Relaxed structures from a DFT study of one added water molecule (whole or as two hydroxyls) in amorphous In-Zn oxide (In:Zn = 5:1)

They can include metastable forms and reference structures, such as a clean host or a free molecule. Learned potentials proposed many of the starting structures, and made any amorphous part.

A periodic cell (H2In60O103Zn12), relaxed in r2SCAN:
177
Lattice="13.2382 0 0 0 13.2382 0 0 0 13.2382" pbc="T T T"
O 1.446 0.35 0.029
In 9.242 4.851 0.037
In 11.108 1.603 0.286
O 7.297 1.847 0.256
Zn 7.298 8.166 0.342
In 13.088 12.224 0.271
O 1.992 8.235 0.42
O 12.302 8.484 0.518
Zn 7.909 13.006 0.502
O 5.994 6.69 0.6
In 2.231 10.224 0.606
In 5.386 11.07 0.735
In 5.282 1.859 0.763
O 10.535 6.148 1.002
In 4.008 7.551 0.983
O 10.28 3.323 1.104
O 11.314 11.378 1.063
O 1.284 3.436 1.225
In 3.277 4.278 1.428
O 9.417 0.604 1.502
In 0.622 7.096 1.497
O 4.643 13.02 1.646
O 12.404 0.678 1.657
O 2.595 6.128 1.738
O 4.134 9.672 1.664
In 1.268 1.469 1.793
O 7.893 4.638 1.806
O 0.796 10.984 1.87
O 3.582 2.289 2.018
O 10.005 9.333 2.117
H 3.783 13.163 2.07
In 8.374 2.538 2.178
Zn 9.668 7.388 2.2
In 12.149 9.745 2.248
O 7.083 11.498 2.155
O 7.762 7.915 2.29
O 13.011 5.563 2.533
In 11.166 4.591 2.569
In 6.547 6.069 2.601
In 10.836 12.721 2.707
O 6.395 1.854 2.8
O 4.846 7.413 3.04
O 4.698 4.712 3.247
In 8.188 9.897 3.162
In 6.014 13.01 3.337
O 1.611 0.316 3.437
O 12.977 8.176 3.417
O 12.536 3.222 3.66
O 9.706 3.388 3.749
O 10.209 6.184 3.726
O 12.142 11.353 3.728
In 4.511 9.385 3.794
In 4.461 2.728 3.891
In 1.067 11.503 3.942
In 0.763 4.646 4.119
O 2.447 9.809 4.077
O 10.161 0.566 4.317
O 4.831 11.397 4.339
O 9.51 11.047 4.37
O 4.511 0.789 4.617
In 4.026 6.224 4.615
O 6.7 9.47 4.588
O 1.952 6.412 4.733
Zn 11.699 7.053 4.666
O 2.286 3.223 4.751
O 6.924 5.934 4.807
In 11.194 2.248 4.865
In 8.904 4.963 4.923
In 1.195 8.443 4.945
O 7.092 13.07 5.147
In 1.417 1.263 5.325
In 11.279 10.357 5.446
Zn 3.638 12.462 5.495
Zn 6.631 7.774 5.634
O 4.52 8.062 5.643
In 9.078 12.651 5.629
O 12.847 5.704 5.661
O 10.803 8.391 5.741
O 0.155 10.118 5.673
O 12.682 1.057 5.792
O 1.781 12.352 5.781
O 7.894 3.325 5.898
In 6.245 11.097 5.931
O 5.045 3.137 5.954
In 5.811 1.171 6.295
Zn 6.405 4.509 6.272
O 3.68 5.544 6.743
O 9.868 5.461 6.692
O 10.94 2.854 6.912
In 3.162 3.473 6.913
In 1.536 6.071 6.943
O 2.769 1.451 6.999
O 4.95 12.555 6.988
O 7.798 7.983 7.097
O 1.609 8.13 7.085
O 8.037 11.321 7.061
O 11.48 11.648 7.15
O 9.517 0.627 7.304
In 11.815 4.753 7.255
In 0.676 11.289 7.311
O 1.103 4.074 7.357
In 9.824 7.441 7.398
In 3.637 8.786 7.461
In 11.706 0.653 7.607
In 8.843 2.667 7.572
O 5.451 9.912 7.564
O 6.915 1.377 8.009
O 6.521 5.106 8.055
O 11.824 6.79 8.149
In 7.555 9.617 8.337
O 2.621 10.679 8.276
O 0.347 13.115 8.344
In 8.051 12.871 8.599
O 9.757 9.183 8.692
In 2.291 0.621 8.812
In 4.696 5.692 8.79
In 4.641 11.493 8.826
O 13.145 10.073 8.971
O 3.496 3.965 9.122
O 4.223 7.672 9.085
In 0.037 7.898 9.099
In 11.136 10.683 9.098
O 12.23 4.271 9.344
O 1.394 6.237 9.296
O 8.944 3.413 9.515
In 1.203 4.123 9.491
O 9.294 6.549 9.533
O 6.666 11.477 9.471
O 11.408 1.216 9.64
O 9.636 11.947 9.579
O 4.176 0.138 9.747
Zn 5.817 1.203 9.694
In 7.731 5.208 9.762
Zn 11.152 5.9 9.97
O 1.488 2.109 10.074
O 7.364 8.997 10.336
In 1.731 10.499 10.322
O 7.769 0.585 10.505
O 5.884 2.94 10.504
In 10.882 3.117 10.541
O 4.054 10.146 10.528
O 1.66 12.625 10.538
O 5.957 6.126 10.586
In 9.565 8.335 10.662
In 13.192 0.832 10.769
O 1.136 8.536 10.786
O 11.698 7.548 10.895
In 5.33 8.229 10.861
In 3.931 3.341 11.195
In 9.87 13.156 11.17
O 10.996 10.041 11.261
H 4.062 10.581 11.437
In 7.175 10.989 11.43
In 7.692 2.44 11.496
O 2.119 4.524 11.502
In 2 6.783 11.526
O 10.748 4.919 11.716
O 9.747 1.901 11.915
O 7.748 4.566 11.899
Zn 12.722 9.174 11.924
In 3.086 13.145 11.988
O 12.51 2.557 12.051
O 3.926 7.232 12.086
O 11.81 13.148 12.084
O 4.059 1.601 12.319
O 0.735 10.704 12.29
Zn 5.956 5.367 12.425
O 8.902 11.692 12.486
In 0.43 4.077 12.734
Zn 11.604 6.711 12.704
O 9.029 8.342 12.688
O 6.139 9.483 12.659
O 3.604 11.309 12.73
O 6.315 12.422 12.723
O 0.296 6.119 12.76
O 4.716 4.028 13.14
In 10.088 10.084 13.217

A periodic cell (H2In60O103Zn12), relaxed in HSE06:
177
Lattice="13.2382 0 0 0 13.2382 0 0 0 13.2382" pbc="T T T"
O 1.432 0.344 0.037
In 9.242 4.833 0.031
O 7.29 1.843 0.245
In 11.103 1.622 0.278
Zn 7.281 8.174 0.347
In 13.079 12.221 0.257
O 1.989 8.263 0.512
O 12.309 8.466 0.534
Zn 7.914 12.995 0.51
O 5.975 6.692 0.603
In 2.235 10.239 0.627
In 5.284 1.845 0.749
In 5.386 11.071 0.736
O 10.518 6.138 0.989
In 3.996 7.553 0.983
O 10.274 3.326 1.111
O 11.319 11.372 1.055
O 1.318 3.397 1.215
In 3.301 4.255 1.439
O 9.429 0.608 1.493
In 0.63 7.074 1.504
O 12.395 0.69 1.636
O 2.608 6.096 1.667
O 4.157 9.677 1.666
O 4.668 13.022 1.652
In 1.255 1.448 1.793
O 7.869 4.641 1.779
O 0.792 11.002 1.867
O 3.622 2.286 2.028
O 10.003 9.343 2.109
H 3.811 13.177 2.067
In 8.362 2.552 2.171
Zn 9.668 7.39 2.191
In 12.151 9.739 2.241
O 7.092 11.499 2.159
O 7.761 7.922 2.289
O 13.025 5.536 2.523
In 11.157 4.595 2.576
In 6.547 6.081 2.599
In 10.864 12.743 2.687
O 6.418 1.838 2.794
O 4.832 7.407 3.039
In 8.197 9.905 3.166
O 4.689 4.706 3.274
In 6.029 13.008 3.34
O 12.976 8.175 3.417
O 1.568 0.331 3.45
O 12.486 3.259 3.701
O 9.674 3.389 3.744
O 10.215 6.179 3.719
O 12.133 11.345 3.711
In 4.517 9.384 3.788
In 4.474 2.722 3.9
In 1.06 11.501 3.937
In 0.741 4.643 4.147
O 2.452 9.816 4.055
O 10.194 0.543 4.319
O 4.848 11.389 4.339
O 9.501 11.027 4.407
O 4.532 0.788 4.612
In 4.019 6.229 4.616
O 6.708 9.481 4.581
O 1.952 6.403 4.711
Zn 11.684 7.06 4.687
O 2.257 3.213 4.759
O 6.941 5.932 4.792
In 11.162 2.255 4.886
In 8.908 4.966 4.928
In 1.213 8.446 4.916
O 7.096 13.065 5.148
In 1.397 1.256 5.345
In 11.291 10.365 5.439
Zn 3.643 12.459 5.476
Zn 6.649 7.776 5.617
O 4.536 8.062 5.633
O 0.167 10.119 5.65
In 9.075 12.651 5.619
O 12.858 5.721 5.688
O 12.67 1.11 5.835
O 10.813 8.415 5.755
O 1.784 12.343 5.76
O 7.913 3.352 5.93
In 6.249 11.095 5.93
O 5.046 3.111 5.967
In 5.807 1.147 6.301
Zn 6.405 4.496 6.291
O 3.685 5.537 6.733
O 9.878 5.536 6.656
O 10.902 2.916 6.886
In 3.157 3.474 6.905
In 1.546 6.092 6.936
O 2.739 1.464 7.008
O 1.67 8.132 7.02
O 4.946 12.543 6.979
O 7.804 8.016 7.091
O 8.025 11.329 7.073
O 11.488 11.619 7.15
O 9.54 0.624 7.283
In 11.783 4.79 7.255
In 0.71 11.241 7.3
O 1.137 4.113 7.367
In 9.817 7.484 7.395
In 3.66 8.772 7.453
In 11.725 0.595 7.617
In 8.854 2.648 7.576
O 5.447 9.922 7.565
O 6.93 1.34 7.998
O 6.515 5.115 8.072
O 11.794 6.814 8.165
In 7.535 9.621 8.341
O 2.623 10.659 8.287
O 0.376 13.054 8.305
In 8.084 12.86 8.602
O 9.737 9.2 8.722
In 2.27 0.615 8.809
In 4.695 5.686 8.796
In 4.641 11.492 8.823
O 13.143 10.037 8.97
O 3.505 3.973 9.131
O 4.242 7.664 9.072
In 11.148 10.667 9.096
In 13.214 7.873 9.188
O 12.222 4.295 9.329
O 1.374 6.256 9.32
O 8.951 3.425 9.499
In 1.198 4.132 9.479
O 6.672 11.491 9.481
O 9.739 12.029 9.543
O 11.48 1.261 9.611
O 9.257 6.566 9.551
O 4.158 0.128 9.716
Zn 5.822 1.176 9.68
In 7.721 5.207 9.771
O 1.471 2.113 10.048
Zn 11.102 5.895 9.974
O 7.328 9.003 10.328
In 1.717 10.497 10.32
O 7.802 0.583 10.496
O 5.881 2.896 10.518
In 10.891 3.118 10.522
O 4.038 10.162 10.533
O 1.64 12.633 10.547
O 5.942 6.115 10.604
In 9.551 8.34 10.67
In 13.195 0.865 10.794
O 1.127 8.539 10.819
O 11.682 7.536 10.903
In 5.314 8.218 10.861
In 3.936 3.322 11.19
In 9.865 13.145 11.195
O 10.998 10.031 11.268
H 4.05 10.585 11.438
In 7.149 10.975 11.435
In 7.696 2.426 11.49
O 2.119 4.509 11.48
In 1.996 6.765 11.504
O 10.726 4.903 11.705
O 9.761 1.9 11.894
O 7.753 4.546 11.893
Zn 12.727 9.182 11.962
In 3.057 13.136 11.995
O 12.517 2.581 12.065
O 3.885 7.281 12.084
O 11.809 13.168 12.082
O 4.038 1.584 12.318
O 0.747 10.712 12.297
Zn 5.97 5.346 12.446
O 8.895 11.677 12.463
In 0.475 4.067 12.745
Zn 11.618 6.684 12.707
O 9.008 8.377 12.677
O 6.125 9.486 12.656
O 3.596 11.321 12.749
O 6.324 12.403 12.728
O 0.315 6.103 12.758
O 4.707 4.008 13.127
In 10.082 10.091 13.215

A periodic cell (H2In60O103Zn12), relaxed in r2SCAN:
177
Lattice="13.2382 0 0 0 13.2382 0 0 0 13.2382" pbc="T T T"
O 1.169 0.568 0.115
O 7.432 2.029 0.138
In 11.029 1.562 0.304
Zn 7.282 8.203 0.332
In 13.022 12.21 0.386
Zn 7.862 0.009 0.482
O 6 6.726 0.518
O 12.346 8.439 0.515
In 5.429 1.969 0.65
O 2.087 8.489 0.731
In 5.491 11.081 0.705
O 10.556 6.14 0.937
In 4.018 7.556 0.931
O 5.894 13.105 0.916
O 10.306 3.337 1.088
O 11.203 11.369 1.112
O 1.372 3.44 1.202
In 3.363 4.219 1.392
In 0.698 7.126 1.444
In 2.483 10.354 1.431
O 2.627 6.07 1.511
O 9.355 0.645 1.577
O 4.485 9.594 1.71
O 12.191 0.617 1.768
O 7.963 4.668 1.793
O 3.793 2.248 1.924
In 0.77 1.665 2.007
O 0.656 11.063 1.995
O 10.015 9.261 2.098
In 8.453 2.601 2.217
Zn 9.668 7.334 2.155
In 12.125 9.704 2.234
O 7.13 11.279 2.224
O 7.768 7.857 2.261
O 3.422 12.227 2.411
In 11.216 4.629 2.499
O 13.068 5.542 2.468
In 6.559 6.044 2.552
H 2.813 12.96 2.744
O 6.544 1.9 2.835
In 10.627 12.606 2.798
O 4.852 7.312 3.014
O 4.735 4.661 3.201
In 8.24 9.791 3.203
H 3.896 11.873 3.224
In 6.22 13.007 3.189
O 1.522 0.408 3.431
O 13 8.163 3.416
O 12.753 3.024 3.464
O 9.895 3.416 3.749
O 10.254 6.182 3.695
In 4.573 2.657 3.823
In 4.676 9.28 3.824
O 2.497 9.783 3.769
O 12.054 11.314 3.761
In 0.843 4.608 4.039
In 0.918 11.592 4.035
O 4.884 11.333 4.322
O 10.169 0.568 4.403
O 9.523 11.032 4.35
O 4.665 0.696 4.506
In 4.061 6.139 4.593
O 1.989 6.386 4.643
Zn 11.772 7.023 4.624
O 6.774 9.374 4.646
O 2.356 3.196 4.725
In 11.333 2.196 4.798
O 6.98 5.862 4.77
In 1.297 8.476 4.835
In 8.98 4.95 4.909
O 7.268 12.996 5.058
In 1.493 1.251 5.374
O 12.862 5.594 5.549
In 11.325 10.288 5.463
O 4.571 7.98 5.61
O 0.247 10.166 5.635
Zn 3.767 12.459 5.59
Zn 6.688 7.665 5.652
O 10.869 8.328 5.735
O 1.896 12.348 5.73
O 12.754 0.996 5.79
O 7.971 3.264 5.835
In 9.264 12.573 5.788
O 5.104 3.061 5.903
In 6.366 11.095 5.882
In 6.032 1.142 6.154
Zn 6.465 4.434 6.21
O 9.922 5.374 6.707
O 3.702 5.477 6.683
O 11.046 2.798 6.863
In 3.211 3.419 6.872
In 1.561 6.074 6.871
O 1.673 8.116 6.942
O 5.157 12.557 6.943
O 11.154 11.722 7.021
O 2.751 1.43 7.057
O 7.889 7.84 7.081
O 8.098 11.302 7.101
In 11.905 4.699 7.224
O 1.12 4.093 7.32
In 9.924 7.37 7.399
In 3.717 8.783 7.397
In 0.924 11.142 7.371
O 9.56 0.646 7.462
In 8.938 2.684 7.54
O 5.589 9.854 7.495
In 11.794 0.631 7.629
O 2.863 10.654 7.932
O 6.977 1.422 7.966
O 6.57 5.06 7.991
O 11.925 6.725 8.121
In 7.606 9.525 8.241
O 0.402 12.949 8.312
In 8.012 12.884 8.63
In 4.735 5.625 8.72
O 9.773 9.135 8.664
O 12.945 9.969 8.68
In 4.683 11.453 8.792
In 2.279 0.544 8.898
O 4.159 7.569 8.98
In 11.069 10.72 8.989
O 3.502 3.925 9.071
In 0.066 7.968 9.108
O 12.28 4.214 9.322
O 1.382 6.255 9.287
In 1.232 4.091 9.446
O 4.23 0.157 9.533
Zn 5.703 1.34 9.48
O 8.995 3.422 9.498
O 9.389 6.526 9.519
O 6.687 11.46 9.47
O 11.505 1.118 9.703
In 7.769 5.266 9.693
O 9.485 11.785 9.715
Zn 11.256 5.878 9.946
O 1.452 2.082 10.082
O 7.364 8.869 10.235
O 5.896 2.995 10.404
O 4.194 10.13 10.418
In 10.968 3.09 10.542
O 5.946 6.157 10.504
O 7.79 0.569 10.553
In 9.668 8.306 10.644
In 5.242 8.275 10.692
O 1.771 12.619 10.725
O 1.193 8.64 10.809
O 11.766 7.567 10.858
In 0.021 0.802 10.989
In 3.938 3.302 11.143
In 9.874 13.19 11.128
In 2.294 10.444 11.204
In 7.442 10.773 11.22
In 7.74 2.51 11.329
In 2.021 6.76 11.35
O 10.936 10.052 11.301
O 2.146 4.5 11.438
O 10.831 4.923 11.688
O 7.784 4.641 11.815
O 9.772 1.939 11.876
Zn 12.736 9.261 11.931
O 3.861 7.386 12.025
O 12.52 2.572 12.128
O 4.176 1.53 12.21
O 11.724 13.142 12.182
Zn 5.983 5.41 12.332
In 2.914 0.009 12.391
O 0.648 10.744 12.447
O 8.967 8.436 12.624
O 6.318 9.711 12.637
O 8.678 11.816 12.564
In 0.491 4.104 12.73
O 0.385 6.159 12.701
Zn 11.684 6.732 12.684
O 4.763 4.043 13.033
O 3.471 11.334 12.975
In 9.28 4.826 13.203
In 9.993 10.152 13.228

A periodic cell (H2In60O103Zn12), relaxed in HSE06:
177
Lattice="13.2382 0 0 0 13.2382 0 0 0 13.2382" pbc="T T T"
O 7.421 2.021 0.113
O 1.151 0.57 0.151
In 11.027 1.576 0.297
Zn 7.256 8.228 0.338
In 13.016 12.216 0.39
Zn 7.865 0.016 0.48
O 5.989 6.731 0.516
O 12.375 8.405 0.54
In 5.422 1.951 0.575
In 5.467 11.105 0.746
O 2.091 8.473 0.789
O 10.531 6.131 0.924
In 4.017 7.552 0.925
O 5.898 13.113 0.936
O 10.302 3.341 1.089
O 11.206 11.37 1.11
O 1.418 3.399 1.222
In 3.399 4.202 1.415
O 2.648 6.04 1.452
In 0.71 7.095 1.453
In 2.477 10.342 1.454
O 9.361 0.653 1.572
O 4.48 9.597 1.718
O 12.172 0.626 1.758
O 7.941 4.665 1.765
O 3.895 2.264 1.935
In 0.732 1.667 2.038
O 0.654 11.059 1.997
Zn 9.67 7.343 2.148
O 10.013 9.274 2.079
In 8.469 2.615 2.214
In 12.126 9.696 2.221
O 7.134 11.295 2.239
O 7.77 7.87 2.257
O 3.406 12.221 2.432
In 11.207 4.638 2.497
O 13.074 5.517 2.466
In 6.572 6.06 2.549
In 10.641 12.619 2.793
H 2.807 12.956 2.755
O 6.623 1.883 2.884
O 4.854 7.306 3.003
O 4.749 4.662 3.222
In 8.248 9.806 3.198
H 3.901 11.88 3.229
In 6.261 13.011 3.209
O 1.494 0.411 3.44
O 12.988 8.165 3.423
O 12.716 3.028 3.469
O 9.883 3.43 3.745
O 10.261 6.184 3.684
O 12.053 11.308 3.743
In 4.723 2.65 3.802
In 4.684 9.274 3.819
O 2.504 9.776 3.767
In 0.911 11.591 4.029
In 0.816 4.597 4.063
O 9.528 11.033 4.349
O 4.894 11.316 4.322
O 10.194 0.554 4.41
O 4.698 0.69 4.493
In 4.052 6.145 4.58
O 1.988 6.377 4.612
Zn 11.755 7.032 4.644
O 6.788 9.383 4.635
In 11.309 2.209 4.816
O 2.292 3.196 4.754
O 7.009 5.86 4.757
In 1.298 8.477 4.808
In 8.997 4.962 4.922
O 7.272 12.981 5.087
In 1.481 1.245 5.381
In 11.337 10.296 5.443
O 12.87 5.609 5.567
Zn 6.718 7.665 5.633
O 4.594 7.974 5.59
O 0.254 10.17 5.62
Zn 3.765 12.434 5.567
O 1.892 12.348 5.71
O 12.746 1.05 5.826
O 10.876 8.356 5.754
In 9.267 12.565 5.786
O 5.116 3.034 5.903
O 8.009 3.303 5.871
In 6.372 11.083 5.885
In 6.004 1.098 6.181
Zn 6.476 4.42 6.226
O 9.953 5.447 6.678
O 3.707 5.462 6.655
O 11.023 2.848 6.848
In 3.194 3.418 6.834
In 1.573 6.085 6.84
O 1.716 8.106 6.88
O 5.144 12.528 6.933
O 11.155 11.71 7
O 2.723 1.445 7.064
O 7.904 7.872 7.075
O 8.095 11.297 7.114
In 11.891 4.73 7.231
O 1.134 4.139 7.337
O 9.584 0.642 7.448
In 9.924 7.406 7.407
In 3.734 8.775 7.362
In 0.946 11.11 7.358
O 5.597 9.855 7.5
In 11.808 0.611 7.636
In 8.947 2.659 7.551
O 2.885 10.633 7.883
O 6.987 1.377 7.959
O 6.567 5.073 8.001
O 11.903 6.746 8.147
In 7.593 9.522 8.254
O 0.417 12.908 8.286
In 8.047 12.865 8.635
In 4.727 5.607 8.704
O 9.753 9.148 8.704
O 12.945 9.935 8.66
In 4.681 11.437 8.788
In 2.257 0.549 8.898
O 4.167 7.551 8.928
In 11.085 10.709 8.95
O 3.504 3.928 9.063
In 0.029 7.952 9.175
O 12.272 4.23 9.317
O 1.364 6.274 9.329
In 1.229 4.108 9.44
O 4.206 0.134 9.492
Zn 5.708 1.293 9.477
O 8.994 3.434 9.488
O 9.354 6.555 9.541
O 6.687 11.488 9.498
O 11.542 1.148 9.688
In 7.757 5.279 9.697
O 9.575 11.835 9.681
Zn 11.212 5.873 9.947
O 1.423 2.091 10.054
O 7.276 8.876 10.231
O 5.886 2.934 10.421
O 4.156 10.122 10.409
O 7.837 0.583 10.53
In 10.978 3.095 10.537
O 5.914 6.135 10.499
In 5.192 8.251 10.646
In 9.691 8.318 10.665
O 1.744 12.643 10.743
O 1.177 8.643 10.849
O 11.753 7.548 10.879
In 0.014 0.829 10.995
In 3.939 3.295 11.125
In 9.878 13.191 11.136
In 2.285 10.445 11.232
In 7.383 10.746 11.244
In 7.754 2.511 11.307
O 10.949 10.04 11.328
O 2.151 4.484 11.423
In 2.003 6.752 11.367
O 10.793 4.911 11.677
O 7.779 4.632 11.804
O 9.787 1.944 11.865
O 3.832 7.412 12.015
Zn 12.738 9.264 11.979
O 12.532 2.593 12.143
O 4.119 1.519 12.197
O 11.726 13.162 12.183
Zn 5.981 5.401 12.337
In 2.868 0.003 12.417
O 0.654 10.756 12.468
O 8.661 11.818 12.531
O 8.918 8.513 12.592
O 0.395 6.116 12.716
Zn 11.701 6.689 12.691
O 6.296 9.758 12.689
In 0.56 4.069 12.753
O 4.752 4.026 13.012
O 3.452 11.345 12.999
In 9.269 4.811 13.195
In 9.977 10.188 13.218
